Relaxed surfaces of MoFe7As16 (P2/m)

Miller indices refer to the conventional cell with roughly a = 6.0 Å, b = 11.7 Å, c = 5.3 Å, beta = 90.2°. A slab's termination, or an adsorbate's site, needn't be the most stable one. Unless it was free, the lattice is the bulk crystal's, which may come from another functional.

A (100) slab (64 As, 28 Fe and 4 Mo atoms), relaxed in RPBE with the first 64 atoms held:
96
Lattice="5.4 0 0 0 23.4713 0 0 0 25.4413" pbc="T T F"
As 4.276 0 5.927
As 4.276 11.736 5.927
As 4.35 2.987 5.961
As 4.357 5.868 5.995
As 4.35 8.749 5.961
As 4.35 14.723 5.961
As 4.357 17.603 5.995
As 4.35 20.484 5.961
Fe 2.689 1.582 6.897
Fe 2.689 10.153 6.897
Fe 2.689 13.318 6.897
Fe 2.689 21.889 6.897
Fe 2.723 4.45 7.011
Fe 2.723 7.286 7.011
Fe 2.723 16.185 7.011
Fe 2.723 19.022 7.011
As 0.933 0 7.499
As 0.933 11.736 7.499
As 0.922 2.97 7.684
As 0.933 5.868 7.715
As 0.921 8.766 7.684
As 0.922 14.706 7.684
As 0.933 17.604 7.715
As 0.921 20.501 7.684
As 3.622 1.564 9.075
As 3.667 4.423 9.092
As 3.667 7.313 9.092
As 3.622 10.172 9.075
As 3.622 13.299 9.075
As 3.667 16.159 9.092
As 3.667 19.048 9.092
As 3.622 21.907 9.075
Mo 0.003 0 9.937
Fe 0.003 2.988 9.936
Fe 0.003 5.868 9.936
Fe 0.003 8.748 9.936
Mo 0.003 11.736 9.937
Fe 0.003 14.723 9.936
Fe 0.003 17.603 9.936
Fe 0.003 20.483 9.936
As 1.784 1.564 10.798
As 1.739 4.423 10.781
As 1.739 7.313 10.781
As 1.784 10.172 10.798
As 1.784 13.299 10.798
As 1.739 16.159 10.781
As 1.739 19.048 10.781
As 1.784 21.907 10.798
As 4.437 2.969 12.148
As 4.436 5.868 12.144
As 4.437 8.766 12.148
As 4.437 14.705 12.148
As 4.436 17.603 12.144
As 4.437 20.502 12.148
As 4.367 0 12.239
As 4.367 11.736 12.239
Fe 2.702 1.539 12.988
Fe 2.702 4.425 12.988
Fe 2.702 7.311 12.988
Fe 2.702 10.197 12.988
Fe 2.702 13.274 12.988
Fe 2.702 16.16 12.988
Fe 2.702 19.046 12.988
Fe 2.702 21.933 12.988
As 1.013 0 13.847
As 0.979 2.96 13.778
As 0.987 5.868 13.798
As 0.979 8.775 13.778
As 1.013 11.735 13.847
As 0.979 14.696 13.778
As 0.987 17.603 13.798
As 0.979 20.511 13.778
As 3.681 1.541 15.168
As 3.652 4.43 15.185
As 3.652 7.306 15.185
As 3.682 10.195 15.168
As 3.681 13.277 15.168
As 3.652 16.166 15.185
As 3.652 19.041 15.185
As 3.682 21.93 15.168
Fe 0.037 3.013 15.854
Fe 0.049 5.868 15.877
Fe 0.037 8.722 15.855
Fe 0.037 14.749 15.854
Fe 0.049 17.604 15.877
Fe 0.037 20.458 15.855
Mo 0.029 -0.001 16.179
Mo 0.029 11.735 16.179
As 1.718 1.651 16.928
As 1.668 4.416 16.9
As 1.668 7.32 16.901
As 1.717 10.084 16.931
As 1.718 13.386 16.928
As 1.668 16.151 16.9
As 1.668 19.056 16.901
As 1.717 21.82 16.931

A (100) slab with H added as an adsorbate (64 As, 28 Fe, 1 H and 4 Mo atoms, net moment 0.6 μB), relaxed in RPBE with the first 64 atoms held:
97
Lattice="5.4 0 0 0 23.4713 0 0 0 25.4413" pbc="T T F"
As 4.276 0 5.927
As 4.276 11.736 5.927
As 4.35 2.987 5.961
As 4.357 5.868 5.995
As 4.35 8.749 5.961
As 4.35 14.723 5.961
As 4.357 17.603 5.995
As 4.35 20.484 5.961
Fe 2.689 1.582 6.897
Fe 2.689 10.153 6.897
Fe 2.689 13.318 6.897
Fe 2.689 21.889 6.897
Fe 2.723 4.45 7.011
Fe 2.723 7.286 7.011
Fe 2.723 16.185 7.011
Fe 2.723 19.022 7.011
As 0.933 0 7.499
As 0.933 11.736 7.499
As 0.922 2.97 7.684
As 0.933 5.868 7.715
As 0.921 8.766 7.684
As 0.922 14.706 7.684
As 0.933 17.604 7.715
As 0.921 20.501 7.684
As 3.622 1.564 9.075
As 3.667 4.423 9.092
As 3.667 7.313 9.092
As 3.622 10.172 9.075
As 3.622 13.299 9.075
As 3.667 16.159 9.092
As 3.667 19.048 9.092
As 3.622 21.907 9.075
Mo 0.003 0 9.937
Fe 0.003 2.988 9.936
Fe 0.003 5.868 9.936
Fe 0.003 8.748 9.936
Mo 0.003 11.736 9.937
Fe 0.003 14.723 9.936
Fe 0.003 17.603 9.936
Fe 0.003 20.483 9.936
As 1.784 1.564 10.798
As 1.739 4.423 10.781
As 1.739 7.313 10.781
As 1.784 10.172 10.798
As 1.784 13.299 10.798
As 1.739 16.159 10.781
As 1.739 19.048 10.781
As 1.784 21.907 10.798
As 4.437 2.969 12.148
As 4.436 5.868 12.144
As 4.437 8.766 12.148
As 4.437 14.705 12.148
As 4.436 17.603 12.144
As 4.437 20.502 12.148
As 4.367 0 12.239
As 4.367 11.736 12.239
Fe 2.702 1.539 12.988
Fe 2.702 4.425 12.988
Fe 2.702 7.311 12.988
Fe 2.702 10.197 12.988
Fe 2.702 13.274 12.988
Fe 2.702 16.16 12.988
Fe 2.702 19.046 12.988
Fe 2.702 21.933 12.988
As 1.012 0 13.847
As 0.979 2.961 13.779
As 0.988 5.867 13.798
As 0.975 8.77 13.78
As 1.009 11.695 13.843
As 0.977 14.684 13.78
As 0.986 17.599 13.796
As 0.979 20.509 13.777
As 3.681 1.544 15.167
As 3.653 4.435 15.186
As 3.651 7.32 15.191
As 3.658 10.206 15.153
As 3.687 13.284 15.166
As 3.651 16.168 15.188
As 3.651 19.042 15.185
As 3.681 21.931 15.167
Fe 0.039 8.746 15.844
Fe 0.037 3.018 15.857
Fe 0.047 5.877 15.874
Fe 0.038 14.755 15.868
Fe 0.048 17.603 15.876
Fe 0.035 20.457 15.854
Mo 0.025 0.002 16.179
Mo 5.392 11.773 16.295
As 1.715 1.652 16.931
As 1.667 4.427 16.892
As 1.658 7.348 16.897
As 1.802 10.115 16.868
As 1.671 16.167 16.913
As 1.667 19.062 16.903
As 1.713 21.826 16.93
As 1.71 13.409 16.965
H 4.841 10.71 17.556

A (100) slab with H added as an adsorbate (64 As, 28 Fe, 1 H and 4 Mo atoms, net moment 1.3 μB), relaxed in RPBE with the first 64 atoms held:
97
Lattice="5.4 0 0 0 23.4713 0 0 0 25.4413" pbc="T T F"
As 1.721 1.637 6.002
As 1.657 4.417 6.026
As 1.656 7.317 6.026
As 1.72 10.098 5.997
As 1.721 13.373 6.002
As 1.657 16.153 6.026
As 1.656 19.053 6.026
As 1.72 21.834 5.997
Mo 0.046 -0.001 6.831
Mo 0.046 11.735 6.831
Fe 0.03 5.867 7.04
Fe 0.03 17.603 7.04
Fe 0.024 3.01 7.055
Fe 0.024 8.726 7.054
Fe 0.024 14.746 7.055
Fe 0.024 20.462 7.054
As 3.642 4.429 7.743
As 3.643 7.307 7.742
As 3.642 16.165 7.743
As 3.643 19.042 7.742
As 3.666 1.539 7.769
As 3.666 10.199 7.77
As 3.666 13.274 7.769
As 3.666 21.934 7.77
As 0.967 2.969 9.113
As 0.968 5.868 9.109
As 0.967 8.766 9.113
As 0.967 14.705 9.113
As 0.968 17.603 9.109
As 0.967 20.502 9.113
As 1.038 0 9.203
As 1.038 11.736 9.203
Fe 2.702 1.539 9.953
Fe 2.702 4.425 9.953
Fe 2.702 7.311 9.953
Fe 2.702 10.197 9.953
Fe 2.702 13.274 9.953
Fe 2.702 16.16 9.953
Fe 2.702 19.046 9.953
Fe 2.702 21.933 9.953
As 4.367 0 10.703
As 4.367 11.736 10.703
As 4.437 2.969 10.793
As 4.436 5.868 10.798
As 4.437 8.766 10.793
As 4.437 14.705 10.793
As 4.436 17.603 10.798
As 4.437 20.502 10.793
As 1.784 1.564 12.144
As 1.784 10.172 12.144
As 1.784 13.299 12.144
As 1.784 21.907 12.144
As 1.739 4.423 12.16
As 1.739 7.313 12.16
As 1.739 16.159 12.16
As 1.739 19.048 12.16
Mo 0.003 0 13.005
Fe 0.003 2.988 13.005
Fe 0.003 5.868 13.005
Fe 0.003 8.748 13.005
Mo 0.003 11.736 13.005
Fe 0.003 14.723 13.005
Fe 0.003 17.603 13.005
Fe 0.003 20.483 13.005
As 3.651 1.554 13.845
As 3.685 4.419 13.81
As 3.688 7.308 13.803
As 3.651 13.299 13.85
As 3.688 16.163 13.803
As 3.685 19.052 13.81
As 3.651 21.917 13.845
As 3.651 10.172 13.85
As 0.937 2.962 15.248
As 0.946 5.849 15.217
As 0.947 8.736 15.247
As 0.947 14.734 15.247
As 0.946 17.622 15.217
As 0.936 20.509 15.248
As 0.946 0 15.433
As 1.045 11.735 15.386
Fe 2.745 4.435 15.908
Fe 2.746 7.26 15.902
Fe 2.747 16.211 15.902
Fe 2.745 19.036 15.908
Fe 2.71 1.574 16.031
Fe 2.74 10.07 16.01
Fe 2.74 13.401 16.01
Fe 2.71 21.897 16.031
As 4.323 11.735 16.779
As 4.38 5.84 16.941
As 4.38 17.632 16.941
As 4.3 0 17.023
As 4.371 2.972 16.975
As 4.371 8.674 16.981
As 4.372 14.796 16.982
As 4.371 20.499 16.975
H 4.718 11.735 18.265

A (100) slab with H added as an adsorbate (64 As, 28 Fe, 1 H and 4 Mo atoms, net moment 1.9 μB), relaxed in RPBE with the first 64 atoms held:
97
Lattice="5.4 0 0 0 23.4713 0 0 0 25.4413" pbc="T T F"
As 4.276 0 5.927
As 4.276 11.736 5.927
As 4.35 2.987 5.961
As 4.357 5.868 5.995
As 4.35 8.749 5.961
As 4.35 14.723 5.961
As 4.357 17.603 5.995
As 4.35 20.484 5.961
Fe 2.689 1.582 6.897
Fe 2.689 10.153 6.897
Fe 2.689 13.318 6.897
Fe 2.689 21.889 6.897
Fe 2.723 4.45 7.011
Fe 2.723 7.286 7.011
Fe 2.723 16.185 7.011
Fe 2.723 19.022 7.011
As 0.933 0 7.499
As 0.933 11.736 7.499
As 0.922 2.97 7.684
As 0.933 5.868 7.715
As 0.921 8.766 7.684
As 0.922 14.706 7.684
As 0.933 17.604 7.715
As 0.921 20.501 7.684
As 3.622 1.564 9.075
As 3.667 4.423 9.092
As 3.667 7.313 9.092
As 3.622 10.172 9.075
As 3.622 13.299 9.075
As 3.667 16.159 9.092
As 3.667 19.048 9.092
As 3.622 21.907 9.075
Mo 0.003 0 9.937
Fe 0.003 2.988 9.936
Fe 0.003 5.868 9.936
Fe 0.003 8.748 9.936
Mo 0.003 11.736 9.937
Fe 0.003 14.723 9.936
Fe 0.003 17.603 9.936
Fe 0.003 20.483 9.936
As 1.784 1.564 10.798
As 1.739 4.423 10.781
As 1.739 7.313 10.781
As 1.784 10.172 10.798
As 1.784 13.299 10.798
As 1.739 16.159 10.781
As 1.739 19.048 10.781
As 1.784 21.907 10.798
As 4.437 2.969 12.148
As 4.436 5.868 12.144
As 4.437 8.766 12.148
As 4.437 14.705 12.148
As 4.436 17.603 12.144
As 4.437 20.502 12.148
As 4.367 0 12.239
As 4.367 11.736 12.239
Fe 2.702 1.539 12.988
Fe 2.702 4.425 12.988
Fe 2.702 7.311 12.988
Fe 2.702 10.197 12.988
Fe 2.702 13.274 12.988
Fe 2.702 16.16 12.988
Fe 2.702 19.046 12.988
Fe 2.702 21.933 12.988
As 1.009 0.001 13.848
As 0.982 2.963 13.776
As 0.987 5.874 13.802
As 0.986 8.785 13.757
As 0.979 14.684 13.786
As 0.986 17.597 13.795
As 0.981 20.509 13.777
As 1.002 11.709 13.851
As 3.633 10.227 15.112
As 3.679 1.545 15.17
As 3.647 4.443 15.193
As 3.647 7.338 15.212
As 3.697 13.263 15.172
As 3.65 16.158 15.192
As 3.65 19.039 15.188
As 3.681 21.932 15.169
Fe 0.032 3.025 15.869
Fe 0.046 5.898 15.891
Fe 0.026 8.798 15.941
Fe 0.038 14.731 15.878
Fe 0.047 17.594 15.877
Fe 0.034 20.455 15.865
Mo 0.025 0.005 16.177
Mo 0.016 11.683 16.252
As 1.709 1.654 16.947
As 1.673 4.431 16.906
As 1.67 7.353 16.947
As 1.907 10.129 16.927
As 1.669 16.153 16.912
As 1.668 19.051 16.906
As 1.711 21.829 16.936
As 1.701 13.365 16.963
H 5.057 10.121 17.191

A (100) slab (64 As, 28 Fe and 4 Mo atoms), relaxed in RPBE with the first 64 atoms held:
96
Lattice="5.4 0 0 0 23.4713 0 0 0 25.4413" pbc="T T F"
As 1.721 1.637 6.002
As 1.657 4.417 6.026
As 1.656 7.317 6.026
As 1.72 10.098 5.997
As 1.721 13.373 6.002
As 1.657 16.153 6.026
As 1.656 19.053 6.026
As 1.72 21.834 5.997
Mo 0.046 -0.001 6.831
Mo 0.046 11.735 6.831
Fe 0.03 5.867 7.04
Fe 0.03 17.603 7.04
Fe 0.024 3.01 7.055
Fe 0.024 8.726 7.054
Fe 0.024 14.746 7.055
Fe 0.024 20.462 7.054
As 3.642 4.429 7.743
As 3.643 7.307 7.742
As 3.642 16.165 7.743
As 3.643 19.042 7.742
As 3.666 1.539 7.769
As 3.666 10.199 7.77
As 3.666 13.274 7.769
As 3.666 21.934 7.77
As 0.967 2.969 9.113
As 0.968 5.868 9.109
As 0.967 8.766 9.113
As 0.967 14.705 9.113
As 0.968 17.603 9.109
As 0.967 20.502 9.113
As 1.038 0 9.203
As 1.038 11.736 9.203
Fe 2.702 1.539 9.953
Fe 2.702 4.425 9.953
Fe 2.702 7.311 9.953
Fe 2.702 10.197 9.953
Fe 2.702 13.274 9.953
Fe 2.702 16.16 9.953
Fe 2.702 19.046 9.953
Fe 2.702 21.933 9.953
As 4.367 0 10.703
As 4.367 11.736 10.703
As 4.437 2.969 10.793
As 4.436 5.868 10.798
As 4.437 8.766 10.793
As 4.437 14.705 10.793
As 4.436 17.603 10.798
As 4.437 20.502 10.793
As 1.784 1.564 12.144
As 1.784 10.172 12.144
As 1.784 13.299 12.144
As 1.784 21.907 12.144
As 1.739 4.423 12.16
As 1.739 7.313 12.16
As 1.739 16.159 12.16
As 1.739 19.048 12.16
Mo 0.003 0 13.005
Fe 0.003 2.988 13.005
Fe 0.003 5.868 13.005
Fe 0.003 8.748 13.005
Mo 0.003 11.736 13.005
Fe 0.003 14.723 13.005
Fe 0.003 17.603 13.005
Fe 0.003 20.483 13.005
As 3.651 1.555 13.847
As 3.685 4.422 13.811
As 3.685 7.313 13.811
As 3.651 10.18 13.847
As 3.651 13.291 13.847
As 3.685 16.158 13.811
As 3.685 19.049 13.811
As 3.651 21.916 13.847
As 0.936 2.97 15.249
As 0.945 5.867 15.218
As 0.935 8.766 15.249
As 0.935 14.706 15.249
As 0.945 17.604 15.218
As 0.936 20.502 15.249
As 0.948 0 15.433
As 0.948 11.736 15.433
Fe 2.74 4.448 15.908
Fe 2.74 7.287 15.907
Fe 2.74 16.184 15.908
Fe 2.74 19.023 15.908
Fe 2.709 1.581 16.031
Fe 2.708 10.155 16.031
Fe 2.708 13.317 16.031
Fe 2.709 21.891 16.031
As 4.371 5.868 16.932
As 4.371 17.603 16.932
As 4.296 0 17.012
As 4.367 2.989 16.97
As 4.366 8.747 16.969
As 4.295 11.736 17.011
As 4.366 14.725 16.969
As 4.367 20.482 16.97

A (100) slab with N added as an adsorbate (64 As, 28 Fe, 4 Mo and 1 N atoms, net moment 1.1 μB), relaxed in RPBE with the first 64 atoms held:
97
Lattice="5.4 0 0 0 23.4713 0 0 0 25.4413" pbc="T T F"
As 4.276 0 5.927
As 4.276 11.736 5.927
As 4.35 2.987 5.961
As 4.357 5.868 5.995
As 4.35 8.749 5.961
As 4.35 14.723 5.961
As 4.357 17.603 5.995
As 4.35 20.484 5.961
Fe 2.689 1.582 6.897
Fe 2.689 10.153 6.897
Fe 2.689 13.318 6.897
Fe 2.689 21.889 6.897
Fe 2.723 4.45 7.011
Fe 2.723 7.286 7.011
Fe 2.723 16.185 7.011
Fe 2.723 19.022 7.011
As 0.933 0 7.499
As 0.933 11.736 7.499
As 0.922 2.97 7.684
As 0.933 5.868 7.715
As 0.921 8.766 7.684
As 0.922 14.706 7.684
As 0.933 17.604 7.715
As 0.921 20.501 7.684
As 3.622 1.564 9.075
As 3.667 4.423 9.092
As 3.667 7.313 9.092
As 3.622 10.172 9.075
As 3.622 13.299 9.075
As 3.667 16.159 9.092
As 3.667 19.048 9.092
As 3.622 21.907 9.075
Mo 0.003 0 9.937
Fe 0.003 2.988 9.936
Fe 0.003 5.868 9.936
Fe 0.003 8.748 9.936
Mo 0.003 11.736 9.937
Fe 0.003 14.723 9.936
Fe 0.003 17.603 9.936
Fe 0.003 20.483 9.936
As 1.784 1.564 10.798
As 1.739 4.423 10.781
As 1.739 7.313 10.781
As 1.784 10.172 10.798
As 1.784 13.299 10.798
As 1.739 16.159 10.781
As 1.739 19.048 10.781
As 1.784 21.907 10.798
As 4.437 2.969 12.148
As 4.436 5.868 12.144
As 4.437 8.766 12.148
As 4.437 14.705 12.148
As 4.436 17.603 12.144
As 4.437 20.502 12.148
As 4.367 0 12.239
As 4.367 11.736 12.239
Fe 2.702 1.539 12.988
Fe 2.702 4.425 12.988
Fe 2.702 7.311 12.988
Fe 2.702 10.197 12.988
Fe 2.702 13.274 12.988
Fe 2.702 16.16 12.988
Fe 2.702 19.046 12.988
Fe 2.702 21.933 12.988
As 1.071 11.735 13.745
As 1.011 0 13.848
As 0.978 2.962 13.775
As 0.986 5.871 13.797
As 0.97 8.788 13.803
As 0.97 14.683 13.803
As 0.986 17.6 13.797
As 0.978 20.51 13.775
As 3.679 1.538 15.163
As 3.649 4.424 15.181
As 3.653 7.298 15.184
As 3.594 10.194 15.245
As 3.593 13.278 15.245
As 3.653 16.174 15.184
As 3.649 19.048 15.181
As 3.679 21.934 15.163
Fe 0.031 3.002 15.85
Fe 0.04 5.844 15.874
Fe 0.011 8.709 15.871
Fe 0.011 14.762 15.871
Fe 0.04 17.628 15.874
Fe 0.031 20.469 15.85
Mo 0.023 0 16.183
Mo 5.317 11.735 16.503
As 1.715 1.648 16.928
As 1.665 4.397 16.89
As 1.648 7.311 16.878
As 1.648 16.161 16.878
As 1.665 19.075 16.89
As 1.715 21.824 16.928
As 1.798 10.013 16.997
As 1.797 13.459 16.997
N 4.609 11.731 18.017
